Relaxed structures: Cu6Zn

In Cu6Zn, one Zn atom in 4 was replaced by Li, Cd or Hg. All runs used one cell of 28 atoms, in which the atoms and the lattice relaxed.

Cu6Zn (R-3), relaxed in HISS:
{"group": "R-3", "cell": {"a": 6.848, "c": 6.308}, "sites": [["Cu", "18f", 0.0469, 0.2376, 0.6654], ["Zn", "3a", 0, 0, 0]]}

Cu6Zn (R-3), relaxed in HSE06:
{"group": "R-3", "cell": {"a": 6.859, "c": 6.319}, "sites": [["Cu", "18f", 0.0467, 0.2375, 0.6651], ["Zn", "3a", 0, 0, 0]]}

Li substituting for Zn in Cu6Zn (R-3), 1 in 4, relaxed in r2SCAN:
{"group": "R-3", "cell": {"a": 6.741, "c": 24.898}, "sites": [["Cu", "18f", 0.0445, 0.807, 0.4159], ["Cu", "18f", 0.0455, 0.8072, 0.6663], ["Cu", "18f", 0.0471, 0.8091, 0.9164], ["Cu", "18f", 0.0475, 0.81, 0.166], ["Li", "3a", 0, 0, 0], ["Zn", "3b", 0, 0, 0.5], ["Zn", "6c", 0, 0, 0.25]]}

Li substituting for Zn in Cu6Zn (R-3), 1 in 4, relaxed in PBEsol:
{"group": "R-3", "cell": {"a": 6.714, "c": 24.808}, "sites": [["Cu", "18f", 0.0445, 0.2375, 0.4159], ["Cu", "18f", 0.0456, 0.2384, 0.6663], ["Cu", "18f", 0.047, 0.2379, 0.9165], ["Cu", "18f", 0.0474, 0.2375, 0.166], ["Li", "3a", 0, 0, 0], ["Zn", "3b", 0, 0, 0.5], ["Zn", "6c", 0, 0, 0.25]]}

Li substituting for Zn in Cu6Zn (R-3), 1 in 4, relaxed in HISS:
{"group": "R-3", "cell": {"a": 6.845, "c": 25.203}, "sites": [["Cu", "18f", 0.045, 0.2376, 0.6663], ["Cu", "18f", 0.0452, 0.2378, 0.4161], ["Cu", "18f", 0.0474, 0.2384, 0.9164], ["Cu", "18f", 0.0479, 0.2373, 0.166], ["Li", "3a", 0, 0, 0], ["Zn", "3b", 0, 0, 0.5], ["Zn", "6c", 0, 0, 0.2499]]}

Li substituting for Zn in Cu6Zn (R-3), 1 in 4, relaxed in HSE06:
{"group": "R-3", "cell": {"a": 6.853, "c": 25.24}, "sites": [["Cu", "18f", 0.0449, 0.2377, 0.416], ["Cu", "18f", 0.0453, 0.2381, 0.6663], ["Cu", "18f", 0.0471, 0.238, 0.9164], ["Cu", "18f", 0.0475, 0.2373, 0.166], ["Li", "3a", 0, 0, 0], ["Zn", "3b", 0, 0, 0.5], ["Zn", "6c", 0, 0, 0.2499]]}

Cd substituting for Zn in Cu6Zn (R-3), 1 in 4, relaxed in r2SCAN:
{"group": "R-3", "cell": {"a": 6.799, "c": 25.063}, "sites": [["Cd", "3a", 0, 0, 0], ["Cu", "18f", 0.04, 0.23, 0.6661], ["Cu", "18f", 0.0432, 0.2364, 0.4164], ["Cu", "18f", 0.0483, 0.2437, 0.9143], ["Cu", "18f", 0.0488, 0.238, 0.1663], ["Zn", "3b", 0, 0, 0.5], ["Zn", "6c", 0, 0, 0.2497]]}

Cd substituting for Zn in Cu6Zn (R-3), 1 in 4, relaxed in PBEsol:
{"group": "R-3", "cell": {"a": 6.772, "c": 24.97}, "sites": [["Cd", "3a", 0, 0, 0], ["Cu", "18f", 0.0404, 0.2304, 0.6662], ["Cu", "18f", 0.0435, 0.2365, 0.4164], ["Cu", "18f", 0.0481, 0.2433, 0.9143], ["Cu", "18f", 0.0486, 0.238, 0.1663], ["Zn", "3b", 0, 0, 0.5], ["Zn", "6c", 0, 0, 0.2497]]}

Cd substituting for Zn in Cu6Zn (R-3), 1 in 4, relaxed in HISS:
{"group": "R-3", "cell": {"a": 6.894, "c": 25.395}, "sites": [["Cd", "3a", 0, 0, 0], ["Cu", "18f", 0.0407, 0.8102, 0.6662], ["Cu", "18f", 0.0435, 0.8073, 0.4165], ["Cu", "18f", 0.0488, 0.8054, 0.9144], ["Cu", "18f", 0.0493, 0.8112, 0.1665], ["Zn", "3b", 0, 0, 0.5], ["Zn", "6c", 0, 0, 0.2498]]}

Cd substituting for Zn in Cu6Zn (R-3), 1 in 4, relaxed in HSE06:
{"group": "R-3", "cell": {"a": 6.904, "c": 25.435}, "sites": [["Cd", "3a", 0, 0, 0], ["Cu", "18f", 0.0405, 0.2304, 0.6661], ["Cu", "18f", 0.0433, 0.2362, 0.4164], ["Cu", "18f", 0.0485, 0.2433, 0.9144], ["Cu", "18f", 0.049, 0.2381, 0.1664], ["Zn", "3b", 0, 0, 0.5], ["Zn", "6c", 0, 0, 0.2498]]}

Hg substituting for Zn in Cu6Zn (R-3), 1 in 4, relaxed in r2SCAN:
{"group": "R-3", "cell": {"a": 6.807, "c": 25.095}, "sites": [["Cu", "18f", 0.0396, 0.8109, 0.6661], ["Cu", "18f", 0.0442, 0.8078, 0.4166], ["Cu", "18f", 0.0481, 0.804, 0.9139], ["Cu", "18f", 0.0486, 0.8104, 0.1664], ["Hg", "3a", 0, 0, 0], ["Zn", "3b", 0, 0, 0.5], ["Zn", "6c", 0, 0, 0.2496]]}

Hg substituting for Zn in Cu6Zn (R-3), 1 in 4, relaxed in PBEsol:
{"group": "R-3", "cell": {"a": 6.779, "c": 24.999}, "sites": [["Cu", "18f", 0.04, 0.2291, 0.6662], ["Cu", "18f", 0.0442, 0.2365, 0.4165], ["Cu", "18f", 0.048, 0.2438, 0.914], ["Cu", "18f", 0.0484, 0.2382, 0.1664], ["Hg", "3a", 0, 0, 0], ["Zn", "3b", 0, 0, 0.5], ["Zn", "6c", 0, 0, 0.2496]]}

Hg substituting for Zn in Cu6Zn (R-3), 1 in 4, relaxed in HISS:
{"group": "R-3", "cell": {"a": 6.9, "c": 25.414}, "sites": [["Cu", "18f", 0.0408, 0.8112, 0.6663], ["Cu", "18f", 0.0446, 0.8084, 0.4167], ["Cu", "18f", 0.0485, 0.805, 0.9142], ["Cu", "18f", 0.049, 0.8106, 0.1666], ["Hg", "3a", 0, 0, 0], ["Zn", "3b", 0, 0, 0.5], ["Zn", "6c", 0, 0, 0.2497]]}

Hg substituting for Zn in Cu6Zn (R-3), 1 in 4, relaxed in HSE06:
{"group": "R-3", "cell": {"a": 6.91, "c": 25.455}, "sites": [["Cu", "18f", 0.0405, 0.811, 0.6662], ["Cu", "18f", 0.0445, 0.8082, 0.4166], ["Cu", "18f", 0.0482, 0.8047, 0.9141], ["Cu", "18f", 0.0487, 0.8104, 0.1665], ["Hg", "3a", 0, 0, 0], ["Zn", "3b", 0, 0, 0.5], ["Zn", "6c", 0, 0, 0.2497]]}
